Relaxed crystal structures

CuCr4VS8 (F-43m), relaxed in r2SCAN:
{"group": "F-43m", "cell": {"a": 9.973}, "sites": [["Cu", "4a", 0, 0, 0], ["V", "4d", 0.75, 0.75, 0.75], ["Cr", "16e", 0.3718, 0.3718, 0.3718], ["S", "16e", 0.133, 0.133, 0.133], ["S", "16e", 0.6162, 0.6162, 0.6162]]}

CuCr5S8 (I-4m2), relaxed in r2SCAN:
{"group": "I-4m2", "cell": {"a": 6.988, "c": 10.082}, "sites": [["Cu", "2a", 0, 0, 0], ["Cr", "2d", 0, 0.5, 0.75], ["Cr", "8i", 0.2548, 0, 0.6284], ["S", "8i", 0.2635, 0, 0.8655], ["S", "8i", 0.2362, 0, 0.3883]]}

CuMn2Cr2VS8 (Imm2), relaxed in r2SCAN:
{"group": "Imm2", "cell": {"a": 7.069, "b": 7.109, "c": 9.979}, "sites": [["Cu", "2a", 0, 0, 0], ["V", "2b", 0, 0.5, 0.7498], ["Cr", "4c", 0.2553, 0, 0.6266], ["Mn", "4d", 0, 0.2587, 0.3704], ["S", "4c", 0.26, 0, 0.866], ["S", "4d", 0, 0.2677, 0.1289], ["S", "4c", 0.2374, 0, 0.3826], ["S", "4d", 0, 0.2312, 0.6184]]}

CuCr4VOS7 (R3m), relaxed in r2SCAN:
{"group": "R3m", "cell": {"a": 6.925, "c": 17.561}, "sites": [["Cu", "3a", 0, 0, 0.99], ["V", "3a", 0, 0, 0.7467], ["Cr", "3a", 0, 0, 0.3838], ["Cr", "9b", 0.4848, 0.5152, 0.8817], ["O", "3a", 0, 0, 0.1699], ["S", "9b", 0.1784, 0.8216, 0.9661], ["S", "3a", 0, 0, 0.6144], ["S", "9b", 0.8262, 0.1738, 0.8018]]}

CuCrZrS4 (P4122), relaxed in r2SCAN:
{"group": "P4_122", "cell": {"a": 7.191, "c": 10.179}, "sites": [["Cr", "4a", 0, 0.2466, 0], ["Zr", "4b", 0.5, 0.237, 0], ["Cu", "4c", 0.2439, 0.2439, 0.375], ["S", "8d", 0.9943, 0.2351, 0.238], ["S", "8d", 0.5118, 0.2416, 0.2515]]}

CuCr4VS8 (R3m), relaxed in r2SCAN:
{"group": "R3m", "cell": {"a": 7.071, "c": 17.096}, "sites": [["Cu", "3a", 0, 0, 0], ["Cr", "3a", 0, 0, 0.753], ["V", "3a", 0, 0, 0.3715], ["Cr", "9b", 0.4963, 0.5037, 0.8769], ["S", "3a", 0, 0, 0.1335], ["S", "9b", 0.1756, 0.8244, 0.9564], ["S", "3a", 0, 0, 0.6178], ["S", "9b", 0.8206, 0.1794, 0.7948]]}

CuCr4VS8 (Pmma), relaxed in r2SCAN:
{"group": "Pmma", "cell": {"a": 7.067, "b": 7.046, "c": 9.947}, "sites": [["Cu", "2e", 0.25, 0, 0.1239], ["V", "2f", 0.25, 0.5, 0.3704], ["Cr", "2b", 0, 0.5, 0], ["Cr", "2c", 0, 0, 0.5], ["Cr", "4k", 0.25, 0.2423, 0.7544], ["S", "4k", 0.25, 0.2662, 0.9925], ["S", "4i", 0.5159, 0, 0.2576], ["S", "4k", 0.25, 0.2334, 0.5078], ["S", "4j", 0.5193, 0.5, 0.2414]]}
